Relaxed structures from a DFT study of Al on Si's site at the C core of the basal 30° Shockley partial in SiC (P63mc)

They can include metastable forms and reference structures, such as a clean host or a free molecule. Learned potentials proposed many of the starting structures, and made any amorphous part.

The defect in the dipole's cell (AlC448Si447, net moment 1 μB), relaxed in r2SCAN:
896
Lattice="19.1785 -20.1684 -0.681 18.2296 20.1684 0.7312 0 0 12.3107" pbc="T T T"
Si 11.862 0.242 0.046
Si 20.817 -2.2 0.133
C 15.4 -0.335 0.085
C 17.269 -17.957 0.19
Si 20.834 -17.331 0.195
C 20.885 -15.441 0.249
C 20.898 -5.354 0.242
Si 19.105 -4.73 0.229
C 19.055 -2.835 0.158
C 24.435 -2.799 0.186
Si 15.491 -2.223 0.195
Si 26.211 -2.144 0.202
C 15.551 -15.435 0.284
Si 19.113 -14.808 0.259
C 19.14 -12.914 0.291
C 24.5 -12.925 0.314
Si 15.585 -12.288 0.325
Si 20.925 -12.289 0.291
C 15.593 -10.406 0.326
C 20.932 -10.398 0.303
Si 17.37 -9.773 0.302
Si 22.714 -9.762 0.323
C 17.364 -7.882 0.285
C 22.706 -7.86 0.317
Si 15.584 -7.264 0.3
Si 20.918 -7.244 0.284
C 15.566 -5.382 0.273
Si 13.785 -4.764 0.319
Si 24.473 -4.697 0.278
C 13.75 -2.883 0.29
C 13.805 -12.905 0.365
C 10.257 -10.393 0.43
C 26.287 -10.402 0.383
Si 12.037 -9.775 0.378
Si 28.07 -9.768 0.449
C 12.033 -7.896 0.359
Si 10.253 -7.287 0.423
Si 26.285 -7.213 0.391
C 10.249 -5.42 0.431
C 26.281 -5.299 0.358
Si 10.25 -2.331 0.364
C 28.066 -7.854 0.475
Si 8.479 -4.787 0.503
Si 29.896 -4.701 0.54
C 8.483 -2.912 0.547
C 31.673 -5.349 0.594
C 29.939 -2.8 0.599
Si 8.657 0.244 0.616
C 3.219 -2.844 0.669
Si 4.998 -2.22 0.656
Si 31.754 -2.193 0.686
C 5.066 -0.326 0.758
C 31.878 -0.297 0.832
Si 3.321 0.314 0.781
Si 35.421 0.321 0.835
Si 30.146 0.348 0.902
C 3.422 2.204 0.874
Si 7.049 2.788 0.939
C 8.843 2.115 0.991
C 30.203 2.243 1.023
Si 33.741 2.846 0.959
C 7.088 4.687 0.995
Si 5.303 5.339 0.964
Si 7.111 7.861 1.039
Si 28.484 2.973 1.143
Si 10.697 5.295 1.117
Si 32.018 5.376 1.069
C 10.689 7.213 1.121
C 12.495 4.68 1.25
C 28.489 4.825 1.164
Si 26.708 5.422 1.242
C 26.708 7.297 1.234
Si 12.472 7.852 1.202
Si 28.487 7.905 1.174
C 12.464 9.755 1.213
Si 24.926 10.4 1.23
C 24.928 12.279 1.227
Si 12.473 12.922 1.246
C 24.997 2.254 1.319
Si 12.518 2.777 1.338
C 23.181 4.753 1.323
Si 16.073 5.346 1.321
Si 21.401 5.373 1.342
C 16.052 7.245 1.279
C 21.383 7.265 1.309
Si 17.826 7.875 1.302
Si 23.152 7.898 1.285
C 17.818 9.765 1.291
C 23.149 9.776 1.267
Si 14.248 10.389 1.259
Si 19.596 10.399 1.293
C 14.253 12.292 1.28
C 19.603 12.293 1.301
Si 17.828 12.915 1.308
Si 23.159 12.909 1.273
C 17.853 14.805 1.34
C 23.174 14.792 1.305
Si 16.082 15.438 1.337
Si 21.411 15.432 1.34
Si 25.07 0.357 1.445
C 14.337 2.185 1.415
C 19.706 2.215 1.427
Si 17.913 2.835 1.422
Si 23.219 2.867 1.373
C 17.865 4.725 1.355
C 16.131 17.334 1.398
Si 17.923 17.964 1.417
C 23.346 -0.297 1.53
Si 19.807 0.321 1.534
C 18.001 19.859 1.495
C 18.064 -0.323 1.572
Si 14.447 0.291 1.594
C 19.929 -17.959 1.72
Si 18.167 -17.328 1.738
C 16.399 -2.85 1.732
C 21.733 -2.823 1.695
Si 18.152 -2.211 1.685
Si 23.501 -2.183 1.69
C 12.66 -0.358 1.699
C 18.214 -15.44 1.793
Si 16.447 -14.805 1.823
Si 21.792 -14.814 1.797
C 21.818 -12.915 1.828
Si 18.252 -12.29 1.834
C 18.26 -10.403 1.84
Si 20.039 -9.768 1.838
C 14.696 -7.885 1.848
C 20.032 -7.872 1.825
Si 18.248 -7.254 1.817
C 18.228 -5.367 1.781
C 23.583 -5.334 1.819
Si 16.443 -4.742 1.793
Si 21.782 -4.719 1.775
C 27.206 -2.722 1.818
Si 12.831 -2.239 1.813
C 16.47 -12.914 1.855
Si 12.924 -12.275 1.915
Si 23.606 -12.293 1.85
C 12.927 -10.4 1.908
C 23.609 -10.395 1.868
Si 14.703 -9.773 1.868
Si 25.393 -9.76 1.913
C 25.388 -7.847 1.919
Si 12.914 -7.27 1.887
Si 23.597 -7.231 1.861
C 12.896 -5.389 1.873
Si 27.191 -4.658 1.903
Si 9.364 -9.775 1.978
C 9.362 -7.902 1.967
Si 7.589 -7.277 2.027
Si 28.966 -7.225 2.031
C 28.976 -5.317 2.048
Si 11.116 -4.764 1.953
C 11.071 -2.845 1.969
C 7.597 -5.403 2.053
Si 5.839 -4.749 2.11
Si 7.664 -2.26 2.128
Si 29.048 -2.165 2.137
Si 32.582 -4.723 2.157
C 5.874 -2.856 2.17
C 32.631 -2.824 2.224
Si 2.348 -2.208 2.219
C 7.815 -0.368 2.213
Si 34.433 -2.202 2.264
C 2.416 -0.313 2.298
Si 0.666 0.319 2.317
Si 6.021 0.288 2.286
C 29.263 -0.292 2.441
C 34.519 -0.306 2.363
Si 32.764 0.33 2.397
Si 27.628 0.55 2.377
C 6.122 2.176 2.446
Si 4.343 2.821 2.43
C 32.845 2.219 2.493
C 4.392 4.715 2.487
Si 9.78 2.725 2.617
Si 31.096 2.864 2.563
C 9.79 4.647 2.623
C 31.125 4.75 2.614
Si 8.001 5.309 2.558
C 8.007 7.223 2.583
C 27.616 2.366 2.704
Si 29.371 5.419 2.695
C 29.376 7.294 2.705
Si 9.793 7.849 2.65
C 9.786 9.757 2.677
Si 11.569 10.392 2.743
Si 25.847 2.922 2.828
C 25.826 4.791 2.8
Si 13.392 5.326 2.791
Si 24.051 5.399 2.846
C 13.374 7.231 2.755
C 18.721 7.255 2.848
C 24.042 7.282 2.822
Si 15.153 7.864 2.806
Si 20.492 7.885 2.845
Si 25.816 7.904 2.779
C 15.143 9.759 2.804
C 20.486 9.77 2.83
C 25.815 9.776 2.761
Si 16.925 10.394 2.828
Si 22.261 10.403 2.811
C 11.569 12.302 2.77
C 16.932 12.291 2.842
C 22.268 12.291 2.814
Si 15.153 12.915 2.829
Si 20.496 12.915 2.841
C 11.605 2.134 2.886
C 22.357 2.23 2.932
Si 15.235 2.82 2.942
C 15.19 4.712 2.861
C 20.527 4.736 2.892
Si 18.742 5.36 2.887
C 15.178 14.808 2.861
C 20.517 14.802 2.873
Si 18.75 15.436 2.889
C 18.794 17.33 2.946
C 26.056 -0.248 3
Si 22.448 0.337 3.049
C 17.038 2.205 2.971
Si 20.574 2.848 2.952
C 15.409 -0.337 3.124
C 20.705 -0.312 3.093
Si 17.151 0.308 3.084
C 19.055 -2.835 3.238
Si 20.816 -2.2 3.213
C 17.269 -17.957 3.267
Si 20.836 -17.332 3.271
C 20.886 -15.442 3.326
Si 19.114 -14.809 3.336
C 15.566 -5.38 3.347
C 20.898 -5.354 3.321
Si 19.105 -4.73 3.308
C 13.748 -2.873 3.336
C 24.449 -2.787 3.263
Si 15.494 -2.225 3.257
Si 26.235 -2.124 3.284
Si 11.795 0.251 3.29
C 15.552 -15.435 3.361
C 13.806 -12.905 3.442
C 19.14 -12.914 3.368
C 24.498 -12.922 3.391
Si 15.586 -12.288 3.401
Si 20.925 -12.29 3.368
C 15.593 -10.406 3.401
C 20.932 -10.398 3.38
Si 17.37 -9.773 3.379
Si 22.714 -9.763 3.401
C 12.033 -7.897 3.437
C 17.363 -7.881 3.361
C 22.706 -7.862 3.395
Si 15.583 -7.263 3.377
Si 20.918 -7.245 3.362
C 26.283 -5.299 3.434
Si 13.785 -4.761 3.387
Si 24.479 -4.691 3.356
C 10.256 -10.392 3.508
C 26.287 -10.401 3.46
Si 12.036 -9.776 3.454
Si 28.07 -9.768 3.526
Si 10.253 -7.288 3.491
Si 26.285 -7.213 3.468
C 10.248 -5.42 3.501
C 28.067 -7.854 3.552
Si 8.478 -4.791 3.591
Si 29.894 -4.702 3.622
Si 10.232 -2.318 3.61
C 31.672 -5.349 3.672
C 8.475 -2.918 3.655
C 3.22 -2.844 3.741
C 29.934 -2.801 3.687
Si 5 -2.22 3.726
Si 31.749 -2.189 3.77
C 5.08 -0.326 3.801
Si 3.329 0.313 3.839
C 31.856 -0.293 3.926
Si 8.594 0.262 3.851
Si 35.423 0.321 3.914
C 3.425 2.203 3.949
Si 30.105 0.357 3.997
Si 7.037 2.803 4.024
Si 33.741 2.847 4.036
Si 5.3 5.344 4.042
C 8.811 2.14 4.085
C 30.205 2.241 4.106
C 7.081 4.697 4.074
Si 32.019 5.376 4.146
Si 7.111 7.861 4.117
C 10.219 -0.507 4.163
Si 28.478 2.931 4.228
C 28.485 4.801 4.245
Si 10.699 5.297 4.193
C 10.69 7.215 4.197
C 12.503 4.69 4.321
Si 26.71 5.417 4.321
C 26.709 7.294 4.311
Si 12.473 7.853 4.278
Si 28.486 7.907 4.252
C 12.464 9.756 4.29
C 23.149 9.776 4.345
Si 14.248 10.389 4.337
Si 24.926 10.401 4.308
C 24.929 12.281 4.305
Si 12.472 12.922 4.323
Si 23.159 12.91 4.349
C 24.999 2.263 4.393
Si 12.536 2.795 4.416
Si 23.22 2.868 4.449
C 17.864 4.725 4.433
C 23.181 4.754 4.4
Si 16.073 5.347 4.4
Si 21.401 5.374 4.419
C 16.051 7.245 4.357
C 21.383 7.265 4.387
Si 17.826 7.875 4.38
Si 23.152 7.898 4.363
C 17.818 9.765 4.369
Si 19.596 10.399 4.37
C 14.253 12.292 4.358
C 19.603 12.293 4.379
Si 17.828 12.915 4.386
C 17.853 14.805 4.418
C 23.174 14.792 4.379
Si 16.082 15.438 4.415
Si 21.411 15.432 4.415
Si 25.111 0.375 4.505
C 14.359 2.191 4.486
C 19.705 2.215 4.505
Si 17.912 2.834 4.502
C 16.132 17.334 4.476
Si 17.923 17.964 4.495
C 18.05 -0.321 4.649
C 23.368 -0.289 4.594
Si 19.799 0.32 4.613
C 18.001 19.859 4.575
C 12.852 -0.369 4.73
Si 14.541 0.294 4.653
C 19.932 -17.96 4.797
Si 18.168 -17.33 4.815
C 16.39 -2.846 4.808
C 21.737 -2.82 4.771
Si 18.146 -2.209 4.762
Si 23.506 -2.176 4.764
C 18.215 -15.44 4.87
Si 16.447 -14.805 4.901
Si 21.789 -14.811 4.875
C 16.47 -12.913 4.933
C 21.816 -12.913 4.906
Si 18.252 -12.29 4.912
Si 23.605 -12.293 4.928
C 18.259 -10.403 4.918
C 23.609 -10.395 4.946
Si 14.708 -9.778 4.945
Si 20.038 -9.768 4.916
C 14.706 -7.896 4.926
C 20.03 -7.872 4.902
Si 18.246 -7.253 4.895
Si 23.598 -7.231 4.937
C 12.929 -5.424 4.947
C 18.225 -5.366 4.858
C 23.584 -5.334 4.894
Si 16.438 -4.739 4.871
Si 21.784 -4.717 4.852
C 27.198 -2.731 4.899
Si 12.88 -2.261 4.883
Si 12.924 -12.274 4.992
C 12.928 -10.399 4.986
Si 25.393 -9.759 4.99
C 9.365 -7.892 5.046
C 25.388 -7.846 4.996
Si 12.93 -7.288 4.963
Si 11.157 -4.836 5.026
Si 27.189 -4.661 4.981
C 11.171 -3.008 5.032
Si 9.365 -9.77 5.057
Si 7.589 -7.276 5.106
Si 28.965 -7.226 5.109
C 7.591 -5.405 5.132
C 28.974 -5.32 5.127
Si 5.831 -4.754 5.189
Si 32.584 -4.724 5.234
C 5.845 -2.868 5.249
Si 7.606 -2.249 5.209
Si 29.022 -2.153 5.217
C 32.636 -2.827 5.299
Si 2.356 -2.208 5.297
Si 34.434 -2.202 5.341
C 7.618 -0.356 5.308
C 2.437 -0.313 5.374
C 34.524 -0.306 5.438
Si 0.676 0.318 5.394
Si 5.932 0.305 5.376
C 29.161 -0.262 5.505
Si 32.774 0.332 5.467
C 6.099 2.191 5.526
Si 4.334 2.833 5.51
C 32.848 2.221 5.57
Si 31.099 2.866 5.638
C 4.386 4.722 5.565
Si 8.003 5.312 5.635
Si 9.803 2.74 5.685
C 9.796 4.657 5.699
C 31.126 4.751 5.691
C 8.007 7.225 5.661
Si 9.792 7.851 5.728
C 27.591 2.368 5.78
Si 29.372 5.422 5.764
C 13.374 7.236 5.832
C 29.376 7.295 5.779
C 9.786 9.759 5.754
C 25.816 9.779 5.839
Si 11.569 10.393 5.82
C 11.569 12.302 5.847
C 10.253 -0.51 5.903
C 11.64 2.155 5.941
Si 25.833 2.931 5.904
C 15.189 4.715 5.941
C 25.822 4.797 5.88
Si 13.392 5.332 5.871
Si 24.048 5.402 5.924
C 18.721 7.255 5.926
C 24.042 7.284 5.9
Si 15.153 7.866 5.884
Si 20.492 7.885 5.923
Si 25.816 7.906 5.856
C 15.144 9.76 5.882
C 20.486 9.771 5.908
Si 16.925 10.394 5.905
Si 22.262 10.404 5.889
C 16.932 12.291 5.92
C 22.269 12.292 5.892
Si 15.153 12.914 5.907
Si 20.496 12.916 5.919
C 15.179 14.808 5.938
C 22.36 2.23 6.009
Si 15.231 2.822 6.025
Si 20.575 2.847 6.029
C 20.527 4.736 5.97
Si 18.743 5.36 5.965
C 20.519 14.803 5.95
Si 18.751 15.437 5.966
C 18.798 17.332 6.024
C 25.959 -0.283 6.063
Si 22.456 0.337 6.118
Si 27.598 0.554 6.111
C 17.037 2.207 6.052
C 15.414 -0.331 6.226
C 20.71 -0.311 6.167
Si 11.893 0.26 6.192
Si 17.151 0.311 6.178
C 17.269 -17.957 6.345
C 19.055 -2.834 6.313
C 24.434 -2.799 6.342
Si 15.495 -2.219 6.345
Si 20.817 -2.2 6.289
Si 20.835 -17.332 6.35
C 15.551 -15.435 6.44
C 20.886 -15.442 6.404
Si 19.114 -14.809 6.414
C 19.14 -12.914 6.446
Si 20.925 -12.289 6.447
C 17.363 -7.881 6.44
Si 20.918 -7.244 6.439
C 15.566 -5.38 6.428
C 20.898 -5.353 6.398
Si 19.105 -4.729 6.385
Si 24.473 -4.697 6.434
C 13.751 -2.875 6.427
Si 26.211 -2.145 6.358
C 13.805 -12.905 6.52
C 24.499 -12.924 6.468
Si 15.585 -12.288 6.48
C 15.593 -10.405 6.481
C 20.932 -10.398 6.458
C 26.287 -10.399 6.538
Si 12.037 -9.774 6.533
Si 17.37 -9.773 6.458
Si 22.714 -9.762 6.478
C 12.033 -7.894 6.515
C 22.707 -7.86 6.472
Si 15.584 -7.262 6.455
Si 26.285 -7.213 6.546
C 26.281 -5.299 6.513
Si 13.786 -4.758 6.467
Si 10.257 -2.309 6.505
C 10.257 -10.392 6.585
Si 28.07 -9.767 6.604
C 28.067 -7.853 6.63
Si 10.254 -7.282 6.578
C 10.252 -5.411 6.585
C 31.673 -5.349 6.749
Si 8.482 -4.781 6.658
Si 29.895 -4.701 6.695
C 8.491 -2.904 6.7
C 3.221 -2.844 6.825
C 29.938 -2.8 6.754
Si 5.002 -2.219 6.812
Si 31.754 -2.193 6.841
Si 8.678 0.255 6.757
C 5.077 -0.326 6.912
Si 3.328 0.313 6.936
C 31.877 -0.297 6.987
Si 35.421 0.321 6.991
C 3.424 2.204 7.029
Si 30.146 0.348 7.058
C 8.845 2.125 7.143
Si 7.053 2.791 7.093
Si 33.741 2.846 7.114
Si 5.302 5.34 7.119
C 30.203 2.243 7.178
C 7.086 4.69 7.15
Si 32.019 5.376 7.224
Si 7.11 7.864 7.194
Si 28.484 2.973 7.298
C 28.489 4.825 7.319
Si 10.695 5.304 7.274
C 10.688 7.22 7.276
Si 28.487 7.906 7.329
C 12.498 4.702 7.398
Si 26.708 5.422 7.398
C 16.051 7.246 7.435
C 26.708 7.297 7.389
Si 12.472 7.854 7.357
Si 23.152 7.898 7.441
C 12.464 9.757 7.368
C 17.818 9.766 7.447
C 23.149 9.776 7.423
Si 14.248 10.39 7.415
Si 19.596 10.399 7.448
Si 24.926 10.4 7.386
C 14.253 12.292 7.436
C 24.929 12.28 7.383
Si 12.473 12.922 7.401
Si 23.159 12.91 7.429
C 24.997 2.254 7.475
Si 12.512 2.801 7.499
Si 23.219 2.867 7.529
C 17.864 4.726 7.511
C 23.181 4.753 7.479
Si 16.073 5.348 7.479
Si 21.401 5.373 7.498
C 21.383 7.265 7.465
Si 17.826 7.875 7.458
C 19.603 12.293 7.456
Si 17.828 12.915 7.464
C 17.853 14.805 7.495
C 23.175 14.793 7.461
Si 16.082 15.438 7.493
Si 21.412 15.432 7.495
Si 25.069 0.358 7.601
C 14.338 2.193 7.567
C 19.706 2.216 7.583
Si 17.913 2.836 7.58
C 16.131 17.334 7.554
Si 17.923 17.964 7.573
C 18.061 -0.322 7.729
C 23.345 -0.297 7.686
Si 14.455 0.293 7.73
Si 19.805 0.321 7.691
C 18.001 19.859 7.651
Si 18.149 -2.21 7.841
Si 23.5 -2.183 7.846
C 12.719 -0.365 7.769
C 19.93 -17.959 7.875
Si 18.167 -17.328 7.893
C 18.214 -15.44 7.948
C 18.227 -5.366 7.936
Si 16.441 -4.739 7.948
Si 21.781 -4.718 7.931
C 16.397 -2.848 7.887
C 21.732 -2.822 7.851
Si 16.447 -14.805 7.978
Si 21.792 -14.814 7.952
C 16.471 -12.914 8.01
C 21.817 -12.915 7.983
Si 18.252 -12.29 7.99
Si 23.605 -12.293 8.005
C 18.26 -10.403 7.995
C 23.609 -10.395 8.024
Si 14.703 -9.771 8.023
Si 20.039 -9.768 7.994
C 14.695 -7.882 8.003
C 20.031 -7.872 7.98
Si 12.913 -7.264 8.041
Si 18.248 -7.253 7.972
Si 23.597 -7.231 8.016
C 12.896 -5.38 8.025
C 23.582 -5.334 7.975
C 27.205 -2.723 7.973
Si 12.84 -2.216 7.956
Si 12.924 -12.274 8.07
C 12.928 -10.399 8.063
Si 9.364 -9.773 8.133
Si 25.393 -9.759 8.068
C 9.363 -7.899 8.121
C 25.388 -7.846 8.074
Si 11.117 -4.748 8.108
Si 27.191 -4.659 8.059
C 11.072 -2.818 8.123
Si 7.59 -7.275 8.181
Si 28.966 -7.225 8.187
C 7.599 -5.401 8.206
C 28.976 -5.317 8.204
Si 5.841 -4.747 8.266
Si 32.582 -4.723 8.312
C 5.88 -2.854 8.326
Si 7.674 -2.255 8.283
Si 29.047 -2.166 8.292
C 32.631 -2.824 8.379
Si 2.349 -2.208 8.374
Si 34.433 -2.202 8.42
C 7.84 -0.364 8.366
Si 6.033 0.29 8.441
C 2.418 -0.313 8.451
C 34.519 -0.306 8.518
Si 0.667 0.319 8.472
Si 27.627 0.55 8.535
C 29.262 -0.292 8.595
Si 32.764 0.33 8.552
C 6.125 2.178 8.601
C 32.845 2.219 8.648
Si 4.345 2.821 8.585
C 4.393 4.715 8.642
Si 31.096 2.864 8.719
Si 7.996 5.32 8.713
C 8.002 7.232 8.739
Si 9.786 2.75 8.771
C 9.775 4.669 8.776
C 31.125 4.75 8.769
Si 29.371 5.42 8.85
Si 9.79 7.852 8.806
C 9.786 9.759 8.833
C 27.616 2.366 8.859
Si 13.39 5.33 8.948
C 13.374 7.235 8.912
C 29.376 7.294 8.86
Si 25.816 7.905 8.934
C 25.815 9.777 8.916
Si 11.569 10.393 8.898
C 11.569 12.302 8.925
C 11.582 2.221 9.013
Si 25.846 2.923 8.983
C 15.188 4.712 9.018
C 20.526 4.736 9.048
C 25.826 4.792 8.955
Si 18.742 5.36 9.043
Si 24.051 5.399 9.001
C 18.72 7.255 9.004
C 24.042 7.282 8.977
Si 15.152 7.865 8.963
Si 20.491 7.885 9.001
C 15.144 9.76 8.96
C 20.485 9.771 8.985
Si 16.925 10.394 8.983
Si 22.261 10.403 8.967
C 16.932 12.292 8.997
C 22.268 12.291 8.969
Si 15.153 12.915 8.985
Si 20.496 12.915 8.996
C 15.178 14.809 9.016
C 20.517 14.802 9.028
Si 18.75 15.436 9.044
C 17.035 2.205 9.127
C 22.357 2.23 9.088
Si 15.229 2.817 9.097
Si 20.573 2.848 9.108
C 18.795 17.33 9.101
C 20.703 -0.312 9.25
C 26.055 -0.248 9.156
Si 17.143 0.309 9.242
Si 22.445 0.336 9.205
C 15.401 -0.337 9.281
C 17.269 -17.957 9.423
Si 20.836 -17.332 9.426
C 19.052 -2.835 9.394
C 24.449 -2.787 9.418
Si 15.489 -2.222 9.413
Si 20.814 -2.2 9.369
Si 26.235 -2.124 9.44
Al 11.777 0.26 9.412
C 15.552 -15.435 9.517
C 20.886 -15.442 9.481
Si 19.114 -14.809 9.492
C 19.14 -12.914 9.523
C 24.497 -12.92 9.547
Si 20.925 -12.289 9.524
C 20.932 -10.398 9.535
Si 17.369 -9.772 9.535
C 17.363 -7.881 9.516
Si 15.583 -7.261 9.532
Si 20.918 -7.245 9.518
C 15.565 -5.379 9.502
C 20.897 -5.354 9.477
Si 13.784 -4.755 9.541
Si 19.104 -4.729 9.464
Si 24.478 -4.691 9.511
C 13.744 -2.87 9.489
C 13.806 -12.905 9.597
Si 15.586 -12.288 9.556
C 15.593 -10.405 9.556
C 26.287 -10.4 9.617
Si 12.037 -9.774 9.609
Si 22.714 -9.763 9.556
C 12.034 -7.895 9.591
C 22.706 -7.862 9.551
Si 10.254 -7.285 9.645
Si 26.285 -7.213 9.623
C 26.283 -5.299 9.59
C 10.256 -10.391 9.663
Si 28.07 -9.768 9.682
C 28.067 -7.853 9.707
C 10.25 -5.417 9.654
Si 8.479 -4.791 9.747
C 31.672 -5.349 9.828
Si 29.894 -4.702 9.777
C 8.473 -2.921 9.812
C 29.934 -2.801 9.843
Si 10.236 -2.31 9.787
C 3.221 -2.843 9.896
Si 5.003 -2.219 9.881
Si 31.749 -2.189 9.925
C 5.081 -0.324 9.953
Si 3.329 0.313 9.992
Si 8.592 0.273 10.023
C 31.856 -0.293 10.081
Si 35.423 0.322 10.069
C 3.426 2.204 10.104
Si 30.105 0.358 10.153
C 8.808 2.15 10.239
Si 7.036 2.808 10.179
Si 33.741 2.847 10.192
C 7.078 4.701 10.23
Si 5.298 5.346 10.198
C 30.204 2.242 10.261
Si 10.696 5.3 10.346
Si 32.02 5.376 10.301
Si 7.109 7.863 10.273
C 10.157 -0.545 10.438
Si 28.478 2.931 10.384
C 28.485 4.801 10.4
C 10.688 7.217 10.353
Si 12.472 7.852 10.435
Si 28.486 7.908 10.407
C 12.464 9.756 10.446
C 24.998 2.263 10.549
C 12.501 4.696 10.481
Si 26.71 5.417 10.476
C 16.051 7.245 10.514
C 21.383 7.265 10.542
C 26.709 7.294 10.466
Si 17.825 7.875 10.535
Si 23.152 7.898 10.518
C 17.817 9.765 10.524
C 23.149 9.776 10.5
Si 14.248 10.389 10.492
Si 19.596 10.399 10.526
Si 24.926 10.401 10.462
C 14.253 12.292 10.513
C 19.603 12.292 10.534
C 24.929 12.281 10.459
Si 12.472 12.922 10.479
Si 17.828 12.915 10.542
Si 23.159 12.91 10.504
C 23.175 14.793 10.533
C 14.343 2.183 10.638
Si 12.515 2.793 10.551
Si 23.22 2.868 10.604
C 17.862 4.724 10.589
C 23.181 4.754 10.556
Si 16.071 5.345 10.556
Si 21.401 5.374 10.575
C 17.853 14.805 10.573
Si 16.082 15.438 10.571
Si 21.412 15.433 10.57
C 16.132 17.334 10.631
C 23.368 -0.289 10.749
Si 25.11 0.375 10.661
C 19.703 2.215 10.661
Si 17.91 2.833 10.657
Si 17.924 17.964 10.65
C 18.001 19.859 10.729
C 18.043 -0.322 10.808
Si 14.513 0.283 10.809
Si 19.795 0.319 10.769
C 21.736 -2.82 10.926
Si 18.142 -2.21 10.919
Si 23.505 -2.176 10.919
C 19.932 -17.96 10.952
Si 18.168 -17.329 10.971
C 18.215 -15.44 11.026
Si 21.788 -14.81 11.031
Si 18.246 -7.253 11.05
C 18.224 -5.365 11.014
C 23.584 -5.334 11.049
Si 16.436 -4.739 11.027
Si 21.784 -4.717 11.007
C 16.385 -2.846 10.966
C 12.858 -0.422 10.968
Si 16.447 -14.805 11.056
C 16.47 -12.913 11.088
C 21.816 -12.912 11.062
Si 12.924 -12.274 11.147
Si 18.252 -12.29 11.067
Si 23.605 -12.293 11.084
C 12.928 -10.399 11.141
C 18.259 -10.403 11.073
C 23.609 -10.395 11.102
Si 14.708 -9.778 11.101
Si 20.038 -9.768 11.071
Si 25.393 -9.759 11.146
C 14.707 -7.897 11.081
C 20.03 -7.872 11.058
Si 12.931 -7.287 11.119
Si 23.598 -7.231 11.092
C 12.931 -5.424 11.104
Si 27.189 -4.661 11.137
C 27.198 -2.731 11.054
Si 12.881 -2.272 11.054
Si 9.366 -9.77 11.211
C 9.365 -7.892 11.2
C 25.388 -7.846 11.152
Si 11.156 -4.842 11.184
C 11.171 -3.02 11.201
Si 7.589 -7.278 11.261
Si 28.965 -7.226 11.265
C 7.59 -5.408 11.287
C 28.974 -5.32 11.282
Si 5.83 -4.754 11.344
Si 32.584 -4.724 11.389
C 5.843 -2.868 11.405
Si 7.604 -2.246 11.364
Si 29.022 -2.153 11.373
C 32.636 -2.827 11.455
Si 2.356 -2.208 11.451
Si 34.434 -2.202 11.496
C 7.599 -0.351 11.474
C 2.436 -0.312 11.527
Si 0.675 0.318 11.549
Si 5.92 0.309 11.533
C 34.524 -0.306 11.593
Si 32.774 0.332 11.622
C 29.161 -0.262 11.66
C 6.096 2.194 11.682
C 32.848 2.221 11.726
Si 4.332 2.835 11.666
C 4.385 4.724 11.721
Si 9.798 2.736 11.839
Si 31.099 2.867 11.793
C 31.126 4.751 11.846
Si 8.002 5.311 11.79
C 8.007 7.225 11.816
C 27.591 2.369 11.935
C 9.795 4.654 11.855
Si 29.372 5.422 11.919
C 29.376 7.295 11.934
Si 9.792 7.849 11.883
C 9.786 9.758 11.911
C 25.822 4.797 12.035
Si 13.389 5.324 12.028
C 13.373 7.231 11.991
Si 15.152 7.864 12.04
Si 25.816 7.906 12.011
C 15.143 9.759 12.037
C 25.816 9.779 11.994
Si 11.569 10.392 11.976
Si 22.262 10.404 12.044
C 11.569 12.302 12.003
C 22.269 12.292 12.047
C 10.221 -0.533 12.1
C 11.63 2.142 12.095
Si 25.834 2.931 12.059
C 15.186 4.709 12.097
C 20.528 4.736 12.125
Si 18.743 5.36 12.119
Si 24.049 5.402 12.079
C 18.721 7.255 12.081
C 24.042 7.284 12.055
Si 20.492 7.885 12.078
C 20.486 9.771 12.063
Si 16.925 10.393 12.061
C 16.932 12.291 12.075
Si 15.153 12.914 12.062
Si 20.496 12.916 12.074
C 15.179 14.808 12.094
C 20.519 14.803 12.105
Si 18.751 15.437 12.121
C 25.958 -0.283 12.217
C 17.032 2.204 12.208
C 22.36 2.23 12.164
Si 15.224 2.815 12.174
Si 20.575 2.847 12.184
C 18.798 17.332 12.179
C 20.71 -0.312 12.321
Si 17.143 0.31 12.337
Si 22.456 0.336 12.273
Si 27.597 0.554 12.269
